Relaxed crystal structures

Hf4CuN2 (Cmcm), relaxed in r2SCAN:
{"group": "Cmcm", "cell": {"a": 3.277, "b": 10.913, "c": 11.453}, "sites": [["Hf", "4a", 0, 0, 0], ["Hf", "4c", 0, 0.4281, 0.25], ["Hf", "8f", 0, 0.2635, 0.6092], ["Cu", "4c", 0, 0.1156, 0.25], ["N", "8f", 0, 0.3669, 0.0609]]}

AgHf4N3 (R-3m), relaxed in r2SCAN:
{"group": "R-3m", "cell": {"a": 3.203, "c": 37.303}, "sites": [["Ag", "3a", 0, 0, 0], ["Hf", "6c", 0, 0, 0.1304], ["Hf", "6c", 0, 0, 0.3961], ["N", "3b", 0, 0, 0.5], ["N", "6c", 0, 0, 0.236]]}
